Relaxed point defects in B4C (R-3m)

Each is one defect in a periodic cell, named by the atoms that it adds and removes. Nearby atoms may have rearranged, and its site needn't be the most stable one. Unless it was free, the lattice is the bulk crystal's, which may come from another functional.

One interstitial C atom (B96C25, charge -1, atomic moments summing to 0.7 μB), loosely relaxed in r2SCAN:
121
Lattice="-5.6324 3.2519 8.0507 -5.6324 -3.2519 -8.0507 0 -6.5037 8.0507" pbc="T T T"
B -6.527 -2.744 -6.689
B -4.701 -2.732 -6.684
B -6.924 -2.504 -3.9
B -5.611 -4.82 -3.707
B -4.217 -2.462 -3.716
C -5.579 -3.203 -3.41
B -2.803 -2.677 -2.666
B -3.719 -1.112 -2.668
B -1.89 -1.109 -2.662
B -5.625 -7.541 -2.643
B -6.522 -5.951 -2.638
B -4.704 -5.957 -2.647
B -7.492 -1.12 -2.645
C -7.516 -2.77 -2.363
C -6.113 -3.159 -2.059
B -7.495 -5.434 -1.308
B -8.384 -3.923 -1.211
C -5.67 -3.291 -0.694
B -4.261 -4.02 -0.365
B -5.633 -1.674 -0.321
B -6.963 -4.08 -0.171
B -5.617 -8.129 0.316
B -4.21 -5.672 0.302
B -2.799 -3.248 0.288
B -9.836 -0.823 0.299
B -7.031 -0.816 0.312
B -4.218 -0.83 0.294
B -1.391 -0.839 0.301
B -7.008 -5.723 0.377
B -8.423 -3.268 0.407
C -5.593 -6.521 0.695
C -8.432 -1.629 0.696
C -2.806 -1.623 0.669
B -3.715 -4.336 1.348
B -1.878 -4.331 1.347
B -4.714 0.531 1.326
B -8.42 -5.944 1.409
B -2.797 -5.908 1.363
B -9.337 -4.385 1.442
B -7.518 -4.384 1.447
B -11.244 -1.067 1.36
B -5.62 -1.052 1.365
B -6.533 0.534 1.365
C -5.598 -6.506 2.02
C -8.433 -1.618 2.026
C -2.815 -1.625 1.993
B -4.701 -3.777 2.649
B -6.523 -3.782 2.68
B -5.62 -2.198 2.653
C -5.619 -6.495 3.346
C -8.432 -1.626 3.347
C -2.814 -1.619 3.326
B -7.018 -7.323 3.677
B -4.209 -7.316 3.697
B -5.61 -4.88 3.724
B -9.841 -2.428 3.718
B -7.024 -2.428 3.719
B -4.212 -2.429 3.709
B -1.397 -2.413 3.714
B -8.43 0.011 3.696
B -2.879 -0.01 3.661
B -4.357 0.83 4.087
B -8.446 -6.533 4.347
B -2.804 -6.497 4.333
B -4.2 -4.056 4.347
B -1.405 -4.047 4.349
B -5.62 -1.57 4.341
B -7.015 0.791 4.347
B -9.843 -4.067 4.359
B -7.024 -4.062 4.36
C -5.641 0.049 4.637
C -8.428 -4.904 4.719
C -2.802 -4.873 4.712
B -5.612 -4.286 5.407
B -6.524 -2.702 5.404
B -4.701 -2.699 5.412
B -3.561 0.435 5.551
C -8.434 -4.875 6.046
C -2.799 -4.883 6.036
C -5.088 0.068 5.973
B -6.52 -7.004 6.68
B -4.714 -7.049 6.657
B -5.618 -5.444 6.666
B -3.703 -2.174 6.73
B -9.35 -2.127 6.667
B -7.518 -2.125 6.664
B -8.433 -0.556 6.655
C -5.543 -0.043 7.335
C -8.438 -4.863 7.369
C -2.801 -4.89 7.366
B -9.84 -5.685 7.726
B -7.036 -5.677 7.73
B -4.212 -5.699 7.705
B -1.4 -5.703 7.729
B -8.433 -3.233 7.726
B -6.966 -0.766 7.678
B -5.6 1.572 7.713
B -2.791 -3.285 7.767
B -4.241 -0.818 7.867
B -5.623 -4.868 8.346
B -7.018 -2.416 8.347
B -4.202 -2.464 8.416
C -5.624 -3.261 8.716
C -5.65 -3.233 10.039
B -3.719 -5.359 10.597
B -9.339 -5.397 10.689
B -7.523 -5.392 10.695
B -1.926 -5.4 10.657
B -8.435 -3.813 10.685
B -2.796 -3.82 10.687
B -6.537 -0.512 10.7
B -4.711 -0.527 10.729
B -5.615 1.056 10.706
C -5.648 -3.215 11.365
B -4.243 -4.028 11.668
B -7.031 -4.058 11.751
B -5.632 -1.618 11.771
B -3.823 -4.317 13.364
B -6.536 -3.795 14.718
B -4.736 -3.764 14.709
B -5.631 -2.191 14.729

C in place of one B atom (B227C58, charge +1), relaxed in r2SCAN:
285
Lattice="-5.6324 0 12.0761 0 13.0074 -4.0254 -8.4486 -8.1296 -8.0507" pbc="T T T"
B -8.448 3.827 -10.697
B -7.533 5.406 -10.697
B -7.536 1.098 -9.424
B -8.448 2.679 -9.426
B -6.548 5.977 -9.42
C -8.435 -1.633 -8.745
B -8.448 -0.009 -8.367
B -7.034 2.441 -8.365
B -5.637 4.873 -8.359
B -8.445 -6.494 -7.732
B -9.863 0.807 -7.732
B -7.035 0.808 -7.731
B -8.449 3.256 -7.732
B -7.052 5.69 -7.726
C -8.433 -4.87 -7.367
C -8.45 4.875 -7.353
B -6.539 -2.729 -6.683
B -8.449 0.569 -6.673
B -9.361 2.15 -6.673
B -7.537 2.151 -6.672
B -5.638 5.456 -6.668
B -6.555 7.039 -6.663
B -4.726 7.035 -6.67
C -8.45 -4.877 -6.035
C -5.634 0.001 -6.037
C -8.453 4.884 -6.027
B -9.36 -2.154 -5.399
B -7.535 -2.155 -5.399
B -8.45 -0.574 -5.401
B -10.353 2.724 -5.399
B -6.549 2.73 -5.398
B -4.725 2.729 -5.399
B -11.269 4.302 -5.402
B -5.637 4.311 -5.398
B -3.735 7.605 -5.397
B -2.824 9.186 -5.4
C -8.454 -4.877 -4.71
C -5.636 0.004 -4.713
C -8.456 4.896 -4.698
C -2.819 4.88 -4.708
B -9.854 -5.689 -4.333
B -7.051 -5.685 -4.339
B -8.45 -3.259 -4.336
B -9.864 -0.81 -4.343
B -7.036 -0.809 -4.341
B -4.232 -0.809 -4.347
B -11.266 1.619 -4.338
B -5.636 1.627 -4.338
B -9.854 4.07 -4.341
B -7.052 4.074 -4.339
B -4.223 4.073 -4.34
B -8.468 6.509 -4.311
B -2.824 6.499 -4.339
B -4.238 8.948 -4.339
B -1.408 8.949 -4.342
B -9.852 -7.32 -3.697
B -5.637 -4.866 -3.705
B -9.864 -2.441 -3.706
B -7.035 -2.443 -3.701
B -4.234 -2.441 -3.71
B -8.45 0.008 -3.71
B -9.852 2.438 -3.705
B -7.051 2.441 -3.705
B -4.221 2.441 -3.706
B -11.27 4.877 -3.713
B -5.639 4.891 -3.705
B -7.056 7.326 -3.679
B -4.239 7.317 -3.704
B -1.411 7.317 -3.71
B -2.821 9.766 -3.707
C -11.268 -3.249 -3.341
C -5.632 -3.25 -3.33
C -8.451 1.626 -3.339
C -2.82 1.628 -3.337
C -5.648 6.513 -3.329
B -9.363 -1.095 -2.651
B -3.731 -1.096 -2.653
B -10.36 -5.973 -2.636
B -8.455 -2.676 -2.638
B -2.82 -2.677 -2.648
B -7.538 -1.096 -2.648
B -11.268 2.202 -2.646
B -5.635 2.204 -2.645
B -12.18 3.779 -2.649
B -10.356 3.781 -2.647
B -6.548 3.783 -2.647
B -4.723 3.785 -2.647
B -8.473 7.091 -2.613
B -2.821 7.078 -2.646
B -3.732 8.659 -2.647
B -1.908 8.659 -2.648
C -5.64 -3.252 -2.002
C -11.27 -3.249 -2.019
C -8.45 1.628 -2.013
C -2.819 1.627 -2.01
C -5.636 6.506 -2.002
C -2.816 11.383 -2.01
B -7.556 -5.394 -1.35
B -12.182 -0.522 -1.377
B -10.357 -0.521 -1.381
B -6.545 -0.522 -1.377
B -4.722 -0.527 -1.376
B -11.27 1.057 -1.375
B -5.632 1.057 -1.376
B -13.167 4.353 -1.374
B -9.364 4.352 -1.371
B -7.539 4.352 -1.371
B -3.728 4.352 -1.372
B -1.903 4.351 -1.373
B -8.452 5.93 -1.362
B -2.816 5.933 -1.374
B -6.545 9.231 -1.362
B -4.723 9.229 -1.372
B -0.912 9.227 -1.375
B -9.38 -5.394 -1.346
B -8.469 -3.814 -1.349
C -5.652 -3.255 -0.674
C -11.277 -3.246 -0.689
C -8.451 1.629 -0.686
C -2.816 1.627 -0.684
C -11.252 6.518 -0.694
C -5.633 6.504 -0.676
C -2.817 11.381 -0.683
B -7.056 -4.051 -0.287
B -9.894 -4.044 -0.287
B -11.269 -1.629 -0.326
B -5.635 -1.63 -0.316
B -12.683 0.817 -0.313
B -9.854 0.823 -0.319
B -7.046 0.823 -0.317
B -4.219 0.817 -0.317
B -1.413 0.821 -0.314
B -8.451 3.247 -0.312
B -2.815 3.245 -0.313
B -12.665 5.699 -0.316
B -9.862 5.691 -0.308
B -7.034 5.694 -0.309
B -4.228 5.694 -0.311
B -1.399 5.694 -0.316
B -5.632 8.122 -0.309
B -4.22 10.573 -0.315
B -1.414 10.57 -0.315
B -12.677 -5.697 0.308
B -8.474 -3.229 0.348
B -12.682 -0.815 0.315
B -9.853 -0.806 0.307
B -7.042 -0.807 0.313
B -4.219 -0.815 0.318
B -1.414 -0.811 0.32
B -11.269 1.633 0.32
B -5.631 1.636 0.317
B -12.665 4.064 0.319
B -9.866 4.06 0.324
B -7.036 4.062 0.321
B -4.227 4.062 0.321
B -1.399 4.063 0.319
B -8.449 6.506 0.328
B -2.814 6.512 0.319
B -7.043 8.941 0.328
B -4.219 8.94 0.32
B -9.889 -5.681 0.35
C -11.283 -6.51 0.681
C -8.452 -1.607 0.679
C -2.816 -1.622 0.688
C -11.267 3.251 0.692
C -5.632 3.255 0.689
C -8.46 8.136 0.681
C -2.818 8.13 0.688
B -13.162 -4.355 1.361
B -9.405 -4.325 1.433
B -7.561 -4.337 1.411
B -11.257 -1.058 1.362
B -5.634 -1.051 1.378
B -12.178 0.523 1.38
B -10.354 0.528 1.375
B -6.544 0.531 1.376
B -4.72 0.529 1.377
B -0.909 0.532 1.38
B -8.451 3.823 1.381
B -2.812 3.824 1.38
B -9.364 5.402 1.385
B -7.538 5.404 1.383
B -3.725 5.405 1.38
B -1.901 5.406 1.378
B -5.632 8.703 1.383
B -6.543 10.286 1.382
B -4.72 10.284 1.379
C -11.275 -6.517 2.002
C -8.442 -1.612 2.001
C -11.268 3.253 2.019
C -5.633 3.252 2.015
C -8.449 8.129 2.017
C -2.818 8.13 2.015
B -12.171 -3.782 2.636
B -11.26 -2.204 2.635
B -9.364 1.095 2.65
B -11.265 7.553 2.649
C -10.374 -3.768 2.703
B -5.634 -2.197 2.651
B -7.538 1.095 2.651
B -3.729 1.098 2.653
B -1.904 1.098 2.657
B -8.452 2.675 2.651
B -2.816 2.678 2.653
B -10.356 5.975 2.657
B -6.545 5.975 2.654
B -4.721 5.976 2.652
B -5.633 7.556 2.652
B -3.73 10.853 2.653
C -8.455 -1.645 3.33
C -5.636 3.25 3.342
C -11.267 3.254 3.345
C -8.448 8.127 3.339
C -2.818 8.13 3.342
B -11.255 -4.892 3.701
B -12.673 -2.44 3.702
B -9.841 -2.441 3.699
B -7.043 -2.436 3.715
B -8.454 -0.011 3.709
B -2.817 -0.007 3.714
B -9.867 2.439 3.709
B -7.038 2.439 3.71
B -4.233 2.442 3.71
B -5.636 4.869 3.712
B -9.854 7.319 3.712
B -7.043 7.316 3.71
B -4.22 7.32 3.71
B -8.449 9.749 3.71
B -4.236 12.195 3.709
B -12.673 -4.069 4.336
B -9.838 -4.076 4.339
B -11.263 -1.625 4.334
B -5.632 -1.617 4.345
B -9.865 0.805 4.344
B -7.037 0.806 4.344
B -4.232 0.81 4.345
B -8.454 3.256 4.343
B -2.819 3.259 4.346
B -9.855 5.689 4.35
B -7.051 5.686 4.345
B -4.225 5.69 4.345
B -5.635 8.138 4.344
B -7.037 10.566 4.345
B -4.233 10.564 4.346
C -11.265 -0.018 4.707
C -5.634 0.001 4.713
C -8.453 4.875 4.714
C -5.636 9.756 4.714
B -11.259 -4.308 5.393
B -10.348 -2.73 5.39
B -8.45 0.569 5.403
B -2.82 0.573 5.407
B -9.367 2.15 5.402
B -7.543 2.15 5.402
B -3.733 2.153 5.402
B -5.638 5.452 5.404
B -6.55 7.032 5.404
B -4.726 7.033 5.403
C -5.634 0 6.039
C -8.452 4.878 6.041
C -5.636 9.757 6.041
B -9.356 -2.154 6.67
B -7.536 -2.153 6.677
B -8.45 -0.574 6.673
B -6.552 2.724 6.677
B -4.729 2.724 6.671
B -5.64 4.305 6.673
B -7.544 7.605 6.676
C -5.635 0 7.366
C -5.635 9.758 7.368
B -7.036 -0.809 7.734
B -5.641 1.618 7.734
B -7.051 4.069 7.737
B -4.225 4.069 7.724
B -5.633 11.379 7.737
B -8.451 0.009 8.365
B -7.05 2.438 8.373
B -5.636 4.886 8.364
C -5.636 6.505 8.729
B -7.538 -1.096 9.426
B -5.635 2.199 9.428
B -6.542 3.782 9.431
C -5.638 6.506 10.053
B -6.545 -0.523 10.703
B -5.631 1.056 10.701

B in place of one C atom (B229C56, charge +1), loosely relaxed in r2SCAN:
285
Lattice="-5.6324 0 12.0761 0 13.0074 -4.0254 -8.4486 -8.1296 -8.0507" pbc="T T T"
B -8.448 3.819 -10.707
B -7.541 5.4 -10.702
B -7.532 1.097 -9.427
B -8.445 2.684 -9.43
B -6.572 5.959 -9.412
C -8.45 -1.625 -8.739
B -8.449 -0.01 -8.364
B -7.026 2.435 -8.37
B -5.659 4.861 -8.356
B -8.449 -6.499 -7.738
B -9.867 0.803 -7.737
B -7.028 0.804 -7.739
B -8.433 3.279 -7.714
B -7.127 5.641 -7.692
C -8.452 -4.881 -7.37
C -8.492 4.84 -7.359
B -6.546 -2.728 -6.675
B -8.441 0.568 -6.67
B -9.334 2.148 -6.69
B -7.518 2.142 -6.683
B -5.661 5.428 -6.669
B -6.58 7.017 -6.669
B -4.749 7.014 -6.666
C -8.447 -4.874 -6.044
C -5.631 -0.002 -6.036
B -9.385 4.587 -6.014
B -9.361 -2.153 -5.403
B -7.536 -2.154 -5.401
B -8.445 -0.574 -5.398
B -10.313 2.72 -5.399
B -6.566 2.727 -5.403
B -4.739 2.73 -5.405
B -11.21 4.31 -5.39
B -5.652 4.313 -5.401
B -3.742 7.595 -5.4
B -2.822 9.177 -5.405
C -8.453 -4.873 -4.717
C -5.634 0.001 -4.71
C -8.45 4.901 -4.7
C -2.824 4.875 -4.711
B -7.11 4.096 -4.375
B -8.451 6.453 -4.372
B -9.845 -5.671 -4.348
B -7.067 -5.707 -4.332
B -8.449 -3.257 -4.343
B -9.86 -0.812 -4.343
B -7.032 -0.813 -4.34
B -4.23 -0.812 -4.344
B -11.254 1.611 -4.346
B -5.644 1.621 -4.34
B -9.802 4.079 -4.294
B -4.235 4.073 -4.34
B -2.822 6.493 -4.341
B -4.235 8.943 -4.344
B -1.409 8.94 -4.345
B -9.811 -7.312 -3.706
B -5.654 -4.884 -3.708
B -9.863 -2.442 -3.709
B -7.034 -2.445 -3.708
B -4.231 -2.447 -3.709
B -8.447 0.003 -3.706
B -9.836 2.422 -3.699
B -7.057 2.442 -3.716
B -4.233 2.44 -3.71
B -11.259 4.896 -3.693
B -5.653 4.884 -3.713
B -7.042 7.307 -3.71
B -4.235 7.311 -3.707
B -1.406 7.31 -3.708
B -2.821 9.758 -3.712
C -5.636 -3.26 -3.34
C -11.267 -3.25 -3.338
C -8.45 1.621 -3.33
C -2.826 1.629 -3.345
C -5.637 6.504 -3.339
B -10.338 -5.938 -2.659
B -3.73 -1.1 -2.652
B -11.254 2.192 -2.661
B -5.647 2.203 -2.652
B -12.175 3.788 -2.663
B -6.564 3.786 -2.658
B -4.735 3.784 -2.653
B -8.451 7.065 -2.653
B -3.732 8.654 -2.652
B -1.909 8.657 -2.651
B -8.45 -2.683 -2.65
B -2.816 -2.682 -2.649
B -9.361 -1.102 -2.649
B -7.537 -1.102 -2.647
B -10.356 3.775 -2.618
B -2.821 7.075 -2.648
C -5.636 -3.259 -2.014
C -11.267 -3.247 -2.01
C -8.441 1.62 -2.001
C -2.823 1.627 -2.019
C -5.635 6.503 -2.014
C -2.812 11.379 -2.021
B -9.36 -5.403 -1.375
B -7.536 -5.409 -1.372
B -8.449 -3.829 -1.377
B -12.177 -0.53 -1.378
B -10.351 -0.53 -1.376
B -6.546 -0.529 -1.374
B -4.722 -0.529 -1.377
B -11.262 1.049 -1.379
B -5.636 1.055 -1.376
B -3.736 4.349 -1.378
B -1.909 4.349 -1.378
B -13.17 4.353 -1.38
B -9.359 4.352 -1.36
B -7.539 4.351 -1.373
B -8.45 5.933 -1.372
B -2.82 5.928 -1.379
B -6.544 9.226 -1.377
B -4.719 9.226 -1.378
B -0.914 9.231 -1.372
C -11.267 -3.252 -0.684
C -5.636 -3.255 -0.687
C -8.448 1.625 -0.677
C -2.817 1.624 -0.692
C -11.267 6.501 -0.681
C -5.634 6.504 -0.686
C -2.806 11.385 -0.689
B -9.865 -4.061 -0.314
B -7.035 -4.068 -0.312
B -11.265 -1.633 -0.317
B -5.635 -1.637 -0.316
B -12.68 0.814 -0.322
B -9.85 0.813 -0.317
B -7.045 0.814 -0.312
B -4.218 0.816 -0.319
B -1.417 0.815 -0.322
B -8.448 3.245 -0.309
B -2.82 3.243 -0.318
B -12.669 5.692 -0.319
B -9.863 5.696 -0.309
B -7.036 5.694 -0.314
B -4.235 5.692 -0.317
B -1.404 5.692 -0.32
B -5.633 8.121 -0.317
B -4.214 10.57 -0.326
B -1.41 10.568 -0.316
B -12.668 -5.692 0.322
B -9.862 -5.696 0.306
B -8.45 -3.25 0.318
B -12.68 -0.818 0.315
B -9.85 -0.818 0.317
B -7.047 -0.818 0.319
B -4.221 -0.818 0.315
B -1.415 -0.819 0.312
B -11.266 1.633 0.314
B -5.631 1.632 0.32
B -12.666 4.058 0.313
B -9.866 4.061 0.325
B -7.038 4.062 0.32
B -4.233 4.06 0.318
B -1.404 4.06 0.314
B -8.45 6.511 0.323
B -2.818 6.505 0.313
B -7.045 8.94 0.318
B -4.218 8.937 0.312
C -11.263 -6.505 0.691
C -8.45 -1.63 0.687
C -2.818 -1.628 0.681
C -11.267 3.249 0.687
C -5.636 3.252 0.691
C -8.447 8.13 0.694
C -2.816 8.128 0.68
B -9.363 -4.36 1.373
B -7.537 -4.357 1.376
B -13.171 -4.35 1.377
B -11.265 -1.055 1.376
B -5.633 -1.055 1.376
B -12.177 0.526 1.372
B -10.353 0.526 1.375
B -6.543 0.525 1.379
B -4.718 0.523 1.377
B -0.912 0.525 1.366
B -8.451 3.824 1.381
B -2.817 3.825 1.375
B -9.369 5.404 1.384
B -7.54 5.404 1.38
B -3.729 5.405 1.375
B -1.904 5.404 1.374
B -5.63 8.703 1.376
B -6.539 10.283 1.376
B -4.71 10.285 1.364
C -11.263 -6.497 2.021
C -8.449 -1.629 2.014
C -11.264 3.248 2.014
C -5.634 3.25 2.017
C -8.457 8.125 2.021
C -2.818 8.12 2.004
B -11.266 -2.203 2.648
B -5.63 -2.201 2.645
B -9.359 1.096 2.65
B -1.898 1.098 2.638
B -4.721 5.976 2.649
B -5.633 7.557 2.647
B -3.698 10.863 2.624
B -12.178 -3.782 2.651
B -10.354 -3.785 2.651
B -7.536 1.096 2.65
B -3.724 1.091 2.66
B -8.447 2.677 2.65
B -2.811 2.683 2.653
B -10.374 5.964 2.659
B -6.546 5.975 2.65
B -11.285 7.543 2.657
C -8.447 -1.63 3.341
C -11.263 3.243 3.339
C -5.621 3.244 3.346
C -8.464 8.119 3.348
C -2.812 8.135 3.333
B -11.265 -4.885 3.713
B -12.68 -2.439 3.708
B -9.851 -2.44 3.708
B -7.044 -2.437 3.707
B -8.448 -0.01 3.71
B -2.808 -0.008 3.7
B -9.86 2.438 3.708
B -7.034 2.441 3.709
B -4.226 2.435 3.724
B -5.632 4.87 3.71
B -9.872 7.307 3.716
B -7.051 7.319 3.708
B -4.22 7.32 3.707
B -8.45 9.743 3.709
B -4.225 12.213 3.702
B -12.68 -4.071 4.343
B -9.851 -4.071 4.346
B -11.266 -1.623 4.34
B -5.629 -1.622 4.336
B -9.861 0.807 4.343
B -7.036 0.811 4.343
B -4.224 0.797 4.348
B -8.45 3.258 4.342
B -2.814 3.269 4.339
B -9.873 5.675 4.344
B -7.051 5.687 4.343
B -4.219 5.689 4.342
B -5.632 8.137 4.34
B -7.033 10.565 4.342
B -4.219 10.573 4.312
C -11.263 -0.005 4.713
C -5.623 -0.002 4.709
C -8.458 4.877 4.711
C -5.612 9.767 4.7
B -11.27 -4.312 5.408
B -10.355 -2.728 5.402
B -8.449 0.572 5.404
B -2.763 0.597 5.385
B -9.367 2.154 5.401
B -7.538 2.153 5.403
B -3.711 2.157 5.418
B -5.634 5.452 5.402
B -6.547 7.033 5.401
B -4.72 7.031 5.4
C -5.638 0 6.033
C -8.458 4.877 6.038
C -5.633 9.754 6.03
B -9.361 -2.157 6.674
B -7.535 -2.157 6.674
B -8.448 -0.576 6.672
B -6.545 2.723 6.674
B -4.717 2.726 6.682
B -5.634 4.304 6.673
B -7.545 7.597 6.674
C -5.619 0.001 7.361
C -5.637 9.75 7.355
B -7.035 -0.813 7.732
B -5.633 1.622 7.736
B -7.052 4.066 7.731
B -4.22 4.07 7.736
B -5.633 11.371 7.725
B -8.451 0.007 8.364
B -7.051 2.435 8.367
B -5.636 4.883 8.365
C -5.634 6.502 8.734
B -7.538 -1.098 9.425
B -5.635 2.199 9.428
B -6.548 3.779 9.425
C -5.634 6.501 10.06
B -6.547 -0.529 10.696
B -5.635 1.053 10.697
